Relaxed surfaces of Y8Na3Si10 (I4/mmm)

Miller indices refer to the conventional cell with roughly a = 10.7 Å, c = 16.2 Å. A slab's termination, or an adsorbate's site, needn't be the most stable one. Unless it was free, the lattice is the bulk crystal's, which may come from another functional.

A (101) slab (12 Na, 40 Si and 32 Y atoms, net moment 0.7 μB), relaxed in r2SCAN with the first 42 atoms held:
84
Lattice="10.6962 0 0 -5.3481 10.0764 0 0 0 33.023" pbc="T T F"
Y 2.703 4.507 12.331
Y 7.993 4.507 12.331
Na -1.819 8.203 12.5
Na 1.819 8.203 12.5
Si 0 5.412 12.898
Si 2.275 1.537 13.156
Si 8.421 1.537 13.156
Y 5.348 9.824 13.245
Y 5.348 1.327 13.461
Si 4.142 7.238 14.041
Si 6.554 7.238 14.041
Y 0 3.072 14.622
Y 5.348 4.652 14.838
Si 3.073 2.862 14.927
Si 7.623 2.862 14.927
Si 0 9.064 15.185
Na -1.819 6.272 15.583
Na 1.819 6.272 15.583
Y -2.703 9.969 15.752
Y 2.703 9.969 15.752
Si 0 0.78 16.308
Y 5.348 7.651 16.715
Na 5.348 1.926 17.025
Y 2.047 2.9 17.635
Y 8.649 2.9 17.635
Si 0 5.039 17.552
Si 4.155 5.033 17.563
Si 6.541 5.033 17.563
Y 0 8.534 18.043
Si -3.073 8.352 18.365
Si 3.073 8.352 18.365
Si 3.073 0.447 18.783
Si 7.623 0.447 18.783
Y 0 0.265 19.106
Y -2.047 5.899 19.513
Y 2.047 5.899 19.513
Si 0 3.759 19.596
Si 4.155 3.766 19.585
Si 6.541 3.766 19.585
Na 5.348 6.873 20.123
Y 5.348 1.148 20.433
Si 0 8.018 20.84
Y 0 2.95 7.828
Na 5.348 7.724 7.995
Si 1.201 0.437 8.338
Si 9.496 0.437 8.338
Si 5.348 0.738 8.498
Y -2.026 8.708 8.693
Y 2.026 8.708 8.693
Y 5.348 4.163 9.071
Si 2.173 4.006 9.292
Si 8.523 4.006 9.292
Si -3.003 6.172 9.613
Si 3.003 6.172 9.613
Y 0 5.969 10.152
Y 3.26 1.573 10.395
Y 7.436 1.573 10.395
Si -4.162 9.486 10.525
Si 4.162 9.486 10.525
Si 0 9.493 10.567
Na 0 2.52 11.181
Y 5.348 6.828 11.342
Si 5.348 3.634 11.735
Y -2.656 8.899 21.382
Y 2.656 8.899 21.382
Na 1.781 2.53 21.487
Na 8.915 2.53 21.487
Si 5.348 9.797 22.028
Y 5.348 4.202 22.127
Si -3.113 6.047 22.289
Si 3.113 6.047 22.289
Y 0 5.865 22.692
Si 4.136 1.687 23.045
Si 6.561 1.687 23.045
Y 5.348 7.431 23.652
Y 0 9.164 23.934
Si 0 3.341 24.245
Si -2.333 7.298 24.175
Si 2.333 7.298 24.175
Na 1.724 0.625 24.449
Na 8.972 0.625 24.449
Y 2.738 4.315 24.524
Y 7.959 4.315 24.524
Si 5.348 2.522 24.932

A (112) slab (12 Na, 40 Si and 32 Y atoms), relaxed in r2SCAN with the first 26 atoms held:
84
Lattice="11.4077 0 0 0 15.1267 0 0 0 26.6241" pbc="T T F"
Na 9.223 0 11.377
Na 1.706 7.563 11.386
Si 9.795 7.563 11.884
Si 1.119 0 12.049
Si 5.306 7.563 12.206
Y 7.728 5.652 12.607
Y 7.728 9.475 12.607
Y 2.872 2.334 12.737
Y 2.872 12.793 12.737
Si 4.558 0 13.051
Si 0 1.687 13.312
Si 5.704 3.782 13.312
Na 0 4.991 13.312
Na 0 10.136 13.312
Si 5.704 11.345 13.312
Si 0 13.439 13.312
Si 6.85 0 13.573
Y 8.536 2.334 13.887
Y 8.536 12.793 13.887
Y 3.679 5.652 14.017
Y 3.679 9.475 14.017
Si 6.102 7.563 14.418
Si 10.289 0 14.575
Si 1.613 7.563 14.74
Na 2.185 0 15.247
Na 9.702 7.563 15.238
Si 0.114 13.205 7.604
Na 5.359 2.839 7.944
Y 1.606 10.799 8.041
Y 2.226 5.426 8.334
Si 0.492 7.739 8.303
Si 2.753 8.268 8.255
Si 4.564 6.972 8.397
Y 8.575 13.021 8.507
Y 8.671 1.928 8.575
Si 10.767 15.078 8.616
Si 6.688 0.04 9.035
Na 7.347 7.503 9.427
Na 3.32 15.08 9.476
Si 7.58 4.395 9.712
Si 7.427 10.625 9.735
Si 3.144 2.942 9.828
Si 3.223 12.161 9.917
Y 10.391 5.594 9.963
Y 10.263 9.614 9.962
Y 4.671 9.597 10.218
Y 0.358 2.135 10.333
Y 0.159 12.892 10.516
Y 4.834 5.191 10.623
Si 1.868 4.611 11.05
Si 1.838 10.574 11.04
Si 9.104 3.19 11.126
Si 8.872 11.901 11.148
Y 6.055 13.162 11.127
Y 6.175 1.875 11.235
Y 5.233 13.252 15.389
Y 5.353 1.965 15.497
Si 2.536 3.226 15.476
Si 2.303 11.937 15.498
Si 9.569 4.553 15.584
Si 9.539 10.516 15.574
Y 6.574 9.936 16.001
Y 11.248 2.235 16.108
Y 11.05 12.992 16.291
Y 6.736 5.529 16.407
Si 8.185 2.966 16.708
Y 1.144 5.513 16.662
Y 1.017 9.533 16.661
Si 8.263 12.185 16.796
Si 3.981 4.502 16.889
Si 3.828 10.732 16.912
Na 8.087 0.047 17.148
Na 4.06 7.623 17.197
Si 4.72 15.087 17.589
Si 0.641 0.049 18.008
Y 2.737 13.199 18.049
Y 2.832 2.106 18.117
Si 6.844 8.155 18.227
Si 10.916 7.388 18.321
Y 9.182 9.701 18.29
Si 8.654 6.859 18.369
Y 9.802 4.328 18.583
Na 6.048 12.288 18.68
Si 11.294 1.922 19.02

A (103) slab (18 Na, 60 Si and 48 Y atoms, net moment 0.5 μB), relaxed in r2SCAN with the first 50 atoms held:
126
Lattice="10.6962 0 0 -5.3481 18.1755 0 0 0 30.3135" pbc="T T F"
Si 2.275 3.53 11.953
Si 8.421 3.53 11.953
Y 5.348 10.816 12.076
Na 5.348 7.362 12.612
Na 0 1.371 12.739
Si 4.142 13.455 12.676
Si 6.554 13.455 12.676
Y 5.348 16.093 13.275
Si 3.073 5.204 13.399
Si 7.623 5.204 13.399
Na -1.819 11.849 13.531
Na 1.819 11.849 13.531
Y 0 4.885 13.587
Y -2.047 7.902 13.627
Y 2.047 7.902 13.627
Si 5.348 2.006 13.932
Si -3.073 17.689 14.091
Si 3.073 17.689 14.091
Y 0 17.355 14.25
Si 0 9.798 14.622
Si 4.155 9.787 14.628
Si 6.541 9.787 14.628
Si 0 14.467 14.578
Y 2.703 2.499 14.857
Y 7.993 2.499 14.857
Y 5.348 4.989 15.178
Y 5.348 12.479 15.199
Y -2.703 14.969 15.52
Y 2.703 14.969 15.52
Si 4.155 7.68 15.749
Si 6.541 7.68 15.749
Si 0 3 15.8
Si 0 7.669 15.755
Y 0 0.112 16.127
Si -2.275 17.954 16.286
Si 2.275 17.954 16.286
Si 5.348 15.461 16.445
Na 1.819 5.619 16.847
Na 8.877 5.619 16.847
Y -2.047 9.565 16.75
Y 2.047 9.565 16.75
Y 0 12.582 16.79
Si -3.073 12.264 16.979
Si 3.073 12.264 16.979
Y 5.348 1.374 17.102
Na 0 16.096 17.638
Si 4.142 4.013 17.701
Si 6.554 4.013 17.701
Na 5.348 10.105 17.765
Y 5.348 6.651 18.301
Na 0 11.027 7.932
Si -1.102 5.013 8.131
Si 1.102 5.013 8.131
Y 0 7.61 8.087
Y -1.864 17.602 8.382
Y 1.864 17.602 8.382
Na 3.452 3.329 8.816
Na 7.244 3.329 8.816
Si -2.23 9.043 8.996
Si 2.23 9.043 8.996
Si 5.348 11.534 9.102
Y 0 14.747 9.053
Si -2.838 15.042 9.118
Si 2.838 15.042 9.118
Y 5.348 8.722 9.203
Si 1.186 0.764 9.393
Si 9.511 0.764 9.393
Si 5.348 1.237 9.694
Si 5.348 5.842 9.718
Y -2.72 11.979 9.988
Y 2.72 11.979 9.988
Y 5.348 14.153 10.1
Y 0 3.31 10.169
Si -4.058 16.743 10.328
Si 4.058 16.743 10.328
Y 2.578 6.286 10.446
Y 8.119 6.286 10.446
Si 0 12.494 10.68
Si 0 17.217 10.658
Y 0 9.59 11.079
Si 3.054 9.265 11.175
Si 7.642 9.265 11.175
Si 0 6.872 11.601
Y 3.212 0.823 11.682
Y 7.484 0.823 11.682
Y 5.348 3.873 11.804
Na -1.817 15.163 12.058
Na 1.817 15.163 12.058
Na 1.833 2.289 18.323
Na 8.863 2.289 18.323
Si -2.248 13.935 18.437
Si 2.248 13.935 18.437
Y 5.348 13.618 18.59
Y -3.203 16.635 18.686
Y 3.203 16.635 18.686
Si 0 10.834 19.047
Si 3.067 8.226 19.187
Si 7.629 8.226 19.187
Y 0 7.953 19.326
Si 0 0.225 19.732
Si 0 5.044 19.806
Y -2.721 11.151 19.765
Y 2.721 11.151 19.765
Si 4.075 0.601 20.051
Si 6.622 0.601 20.051
Y 0 13.854 20.231
Y 5.348 3.289 20.293
Y 2.728 5.539 20.424
Y 7.968 5.539 20.424
Si 5.348 16.187 20.663
Si 5.348 11.689 20.756
Si -1.182 16.538 21.008
Si 1.182 16.538 21.008
Si 2.85 2.337 21.242
Si 7.846 2.337 21.242
Y 5.348 8.748 21.186
Y 0 2.707 21.333
Si 5.348 5.908 21.321
Si -2.186 8.535 21.371
Si 2.186 8.535 21.371
Na -3.42 14.091 21.538
Na 3.42 14.091 21.538
Y 0 10.345 21.861
Y -3.479 17.971 21.989
Y 3.479 17.971 21.989
Na 0 6.732 22.498

A (103) slab (18 Na, 60 Si and 48 Y atoms, net moment 3.2 μB), relaxed in r2SCAN with the first 54 atoms held:
126
Lattice="10.6962 0 0 -5.3481 18.1755 0 0 0 29.8412" pbc="T T F"
Y 3.301 8.856 11.788
Y 7.395 8.856 11.788
Y 5.348 11.874 11.828
Na 3.529 4.91 11.885
Na 7.167 4.91 11.885
Si -2.275 11.555 12.017
Si 2.275 11.555 12.017
Y 0 0.666 12.14
Si 1.206 3.304 12.739
Si 9.49 3.304 12.739
Na 5.348 15.387 12.676
Na 0 9.397 12.803
Y 0 5.942 13.339
Si -3.073 13.229 13.462
Si 3.073 13.229 13.462
Na 3.529 1.698 13.594
Na 7.167 1.698 13.594
Y 0 12.91 13.651
Y -2.047 15.928 13.691
Y 2.047 15.928 13.691
Si 5.348 10.032 13.996
Si 2.275 7.539 14.154
Si 8.421 7.539 14.154
Y 5.348 7.204 14.314
Si 5.348 4.317 14.641
Si -4.155 17.812 14.692
Si 0 17.823 14.686
Si 4.155 17.812 14.692
Y -2.703 10.524 14.921
Y 2.703 10.524 14.921
Y 5.348 13.014 15.242
Y 0 2.328 15.263
Y 2.645 4.818 15.584
Y 8.051 4.818 15.584
Si -4.155 15.706 15.813
Si 0 15.694 15.819
Si 4.155 15.706 15.813
Si 0 11.026 15.863
Y 0 8.138 16.191
Si 3.073 7.803 16.35
Si 7.623 7.803 16.35
Si 0 5.311 16.509
Y -2.047 17.59 16.814
Y 2.047 17.59 16.814
Y 5.348 2.432 16.854
Na -1.819 13.644 16.91
Na 1.819 13.644 16.91
Si 2.275 2.113 17.042
Si 8.421 2.113 17.042
Y 5.348 9.4 17.165
Na 5.348 5.945 17.701
Si 4.142 12.038 17.765
Si 6.554 12.038 17.765
Na 5.348 18.13 17.829
Na 0 6.353 7.572
Na 5.348 0.858 7.97
Y 0 15.626 8.145
Si -1.103 13.033 8.195
Si 1.103 13.033 8.195
Y 3.505 7.476 8.493
Y 7.191 7.476 8.493
Na 3.432 11.335 8.87
Na 7.264 11.335 8.87
Y 5.348 4.602 9.004
Si 2.419 4.908 8.962
Si 8.277 4.908 8.962
Si -2.229 17.063 9.047
Si 2.229 17.063 9.047
Si 0 1.353 9.186
Y 5.348 16.732 9.259
Si -1.18 8.759 9.384
Si 1.18 8.759 9.384
Si 5.348 9.301 9.781
Si 5.348 13.858 9.768
Y 2.63 1.81 10.004
Y 8.066 1.81 10.004
Y 0 3.994 10.167
Y 0 11.326 10.223
Si -1.33 6.58 10.428
Si 1.33 6.58 10.428
Y -2.577 14.31 10.508
Y 2.577 14.31 10.508
Si 5.348 2.374 10.677
Si 5.348 7.062 10.734
Y 0 17.626 11.134
Si -3.051 17.288 11.227
Si 3.051 17.288 11.227
Si 0 14.909 11.672
Y 5.348 14.686 18.349
Na -1.821 10.343 18.387
Na 1.821 10.343 18.387
Si 3.1 3.787 18.506
Si 7.596 3.787 18.506
Y 0 3.478 18.656
Y 2.147 6.497 18.756
Y 8.549 6.497 18.756
Si 5.348 0.677 19.147
Si -3.088 16.253 19.22
Si 3.088 16.253 19.22
Y 0 15.926 19.405
Si 0 12.993 19.641
Y 2.624 1.018 19.832
Y 8.072 1.018 19.832
Si 0 8.277 19.798
Si 4.074 8.657 20.117
Si 6.622 8.657 20.117
Y 5.348 3.721 20.305
Y 5.348 11.341 20.353
Y -2.673 13.6 20.52
Y 2.673 13.6 20.52
Si 0 6.068 20.735
Si 0 1.564 20.829
Si 4.162 6.412 21.065
Si 6.534 6.412 21.065
Y 5.348 16.801 21.236
Si -2.849 10.385 21.313
Si 2.849 10.385 21.313
Y 0 10.784 21.373
Si 5.348 13.97 21.353
Si -2.211 16.564 21.378
Si 2.211 16.564 21.378
Na 1.92 3.966 21.612
Na 8.776 3.966 21.612
Y 5.348 0.097 21.959
Y -1.867 7.85 22.068
Y 1.867 7.85 22.068

A (323) slab (24 Na, 80 Si and 64 Y atoms, net moment 3 μB), relaxed in r2SCAN with the first 68 atoms held:
168
Lattice="18.946 0 0 -4.6795 19.6019 0 0 0 25.797" pbc="T T F"
Si 14.921 16.816 10.928
Y 2.885 3.183 10.974
Y 12.185 4.112 11.117
Si 3.693 6.067 11.125
Y 9.895 13.925 11.089
Na 1.704 8.787 11.243
Si 7.144 1.246 11.262
Si 5.764 3.149 11.291
Na 6.524 15.21 11.31
Y 0.722 0.283 11.436
Si 4.535 17.93 11.428
Y -1.667 10.072 11.464
Y 10.023 1.212 11.579
Si 12.253 7.181 11.624
Na 17.981 3.681 11.724
Na 10.085 10.17 11.67
Si 4.128 10.885 11.655
Si 0.339 15.619 11.702
Y 6.612 5.874 11.785
Y 15.237 6.316 11.782
Si 9.473 4.377 11.934
Si 12.566 11.755 11.87
Y 13.367 14.604 11.97
Si 9.237 16.821 12.017
Y 1.385 12.276 12.129
Si 16.898 0.552 12.272
Si 1.672 5.585 12.298
Y 3.21 15.421 12.402
Y -1.851 17.296 12.781
Si 4.366 7.53 12.885
Si 8.087 12.563 12.912
Y 4.653 0.839 13.055
Si 15.512 8.737 13.25
Si 11.068 15.896 13.167
Y 6.938 18.112 13.214
Si 12.419 1.36 13.314
Y 9.747 6.799 13.402
Y -0.573 7.241 13.398
Si 1.911 2.229 13.529
Na 14.9 2.945 13.514
Na 7.004 9.434 13.46
Si 1.02 17.098 13.482
Si 12.732 5.934 13.559
Y 14.962 11.902 13.604
Y 7.706 3.042 13.719
Y 5.316 12.832 13.748
Si -3.176 14.787 13.755
Na 4.335 4.328 13.941
Si 0.275 9.966 13.893
Si -1.105 11.869 13.922
Na 13.781 17.506 13.874
Si 2.346 7.048 14.059
Y 12.8 9.003 14.066
Y 10.41 18.792 14.095
Y 3.154 9.932 14.21
Si 1.939 0.003 14.286
Si 17.096 4.737 14.333
Si 5.384 15.901 14.255
Na 3.216 18.89 14.301
Na 11.112 12.4 14.355
Y -0.257 14.593 14.416
Y 8.369 15.035 14.413
Si 10.376 0.872 14.501
Y 11.178 3.722 14.6
Si 7.048 5.938 14.648
Si 2.604 13.097 14.565
Y 18.142 1.394 14.76
Si 10.029 9.272 14.903
Na 4.624 5.801 7.844
Y 8.069 9.411 8.026
Si 5.75 11.292 7.956
Y 1.962 0.621 8.118
Y 13.452 2.584 8.08
Si 2.729 3.435 8.115
Si 7.728 12.626 8.061
Na 15.998 11.266 8.233
Si 9.488 19.403 8.161
Si 11.145 4.379 8.27
Si 2.514 8.43 8.323
Y -0.224 9.026 8.303
Si -0.112 18.825 8.342
Na 3.9 19.6 8.362
Y 5.369 14.152 8.519
Na 13.54 6.274 8.581
Si -1.264 13.752 8.57
Y 17.015 5.22 8.728
Si 10.908 9.663 8.712
Y 14.441 15.095 8.731
Si 11.962 0.089 8.787
Y 5.224 1.855 8.886
Y 2.999 11.202 8.891
Si 14.549 18.01 8.927
Si 10.782 2.187 9.004
Si 0.517 3.147 8.977
Si 7.264 6.757 9.032
Y 12.163 12.326 9.008
Y 8.937 16.786 9.093
Na 16.947 1.326 9.187
Si 16.05 8.056 9.161
Si 9.477 11.587 9.2
Na 1.553 14.636 9.169
Si 11.661 15.131 9.188
Y -1.541 16.655 9.347
Y 1.491 5.962 9.358
Si -0.056 11.788 9.355
Si 3.989 16.719 9.418
Y 8.29 3.636 9.547
Y 10.092 6.814 9.695
Si 6.216 17.655 9.718
Y 4.916 8.506 9.978
Si 14.989 3.868 10.065
Si -1.005 7.257 10.463
Y 13.613 9.424 10.465
Si -1.141 19.513 10.467
Si 14.587 12.24 10.594
Y 1.575 18.177 10.637
Y 6.785 11.467 10.683
Si 7.764 8.368 10.784
Y 12.017 17.599 10.755
Si 4.116 13.144 10.864
Na 14.127 0.655 11.033
Na -1.906 13.699 11.378
Si 13.929 14.552 15.135
Y 1.078 4.539 15.237
Y 14.946 6.466 15.344
Y 16.611 9.535 15.656
Si -2.689 16.13 15.652
Y 4.555 7.176 15.822
Y 2.943 15.922 15.842
Si 6.189 1.291 15.912
Si 8.904 5.125 15.978
Na 8.003 11.772 15.957
Na -0.057 18.141 16.023
Si -1.227 6.348 16.097
Y 11.473 16.116 16.105
Si 8.547 17.477 16.105
Y 12.821 0.781 16.184
Si 15.611 1.252 16.175
Y 3.123 1.919 16.241
Si 5.526 9.979 16.185
Si 14.014 10.937 16.264
Y 0.803 11.172 16.32
Si 12.284 18.864 16.304
Y 8.012 7.945 16.388
Si 5.804 14.735 16.361
Y 5.7 17.783 16.415
Si 13.812 4.112 16.568
Na 11.595 6.557 16.725
Na -2.41 13.215 16.666
Si 1.444 13.81 16.692
Si 3.554 4.708 16.842
Y 6.307 4.106 16.866
Si 13.763 8.682 16.859
Y -3.95 18.732 16.883
Si 2.861 19.047 16.944
Y 4.045 12.438 17.024
Na 9.251 1.948 17.105
Si 3.286 9.663 17.062
Y 11.361 10.35 17.089
Si 10.282 13.525 17.08
Si 0.503 2.239 17.241
Y 16.87 3.723 17.161
Si 14.424 15.816 17.161
Na 1.429 7.249 17.349
Y 13.064 13.324 17.458
Si 12.13 3.106 17.679
Y 8.191 15.272 17.813
Si 14.495 2.393 18.066
